Relaxed point defects in Pd13Si2 (P-1)

Each is one defect in a periodic cell, named by the atoms that it adds and removes. Nearby atoms may have rearranged, and its site needn't be the most stable one. Unless it was free, the lattice is the bulk crystal's, which may come from another functional.

One interstitial H atom (HPd39Si6), relaxed in r2SCAN with the lattice free:
46
Lattice="3.6373 -2.4447 -6.8725 2.4456 8.8695 6.8605 5.3823 -3.9251 6.8525" pbc="T T T"
Pd 2.822 -1.604 -4.386
Si 4.856 -2.765 -3.872
Si 3.849 0.298 -3.061
Pd 5.849 -0.848 -2.502
Pd 5.294 2.001 -2.105
Pd 3.434 -1.678 -1.578
Pd 2.595 0.864 -1.073
Pd 5.785 -2.701 -0.388
Pd 5.031 0.003 -0.009
H 2.647 2.279 0.141
Pd 8.238 -3.665 0.341
Pd 4.349 2.738 0.344
Pd 2.431 -0.906 1.006
Pd 7.45 -0.913 0.996
Pd 6.688 1.682 1.51
Pd 1.57 1.677 1.566
Pd 4.78 -1.979 2.056
Pd 5.823 4.428 2.067
Pd 4.275 0.902 2.495
Pd 7.251 -2.977 2.732
Pd 3.248 3.442 2.694
Pd 8.299 3.446 2.697
Si 6.266 -0.296 2.971
Si 5.157 2.802 3.893
Pd 3.174 -0.945 4.113
Pd 8.2 -0.923 4.11
Pd 4.221 5.433 4.147
Pd 7.183 1.618 4.324
Pd 5.632 -1.943 4.777
Pd 6.7 4.459 4.775
Pd 4.79 0.801 5.333
Pd 9.824 0.823 5.301
Pd 9.034 3.41 5.823
Pd 3.986 3.388 5.875
Pd 7.156 -0.19 6.473
Pd 3.215 6.164 6.503
Pd 6.427 2.493 6.842
Pd 11.457 2.487 6.83
Pd 5.68 5.203 7.202
Pd 8.869 1.579 7.832
Pd 8.061 4.164 8.365
Pd 6.153 0.51 8.914
Pd 5.667 3.354 9.351
Si 7.685 2.16 9.81
Si 6.593 5.249 10.721
Pd 8.591 4.042 11.199
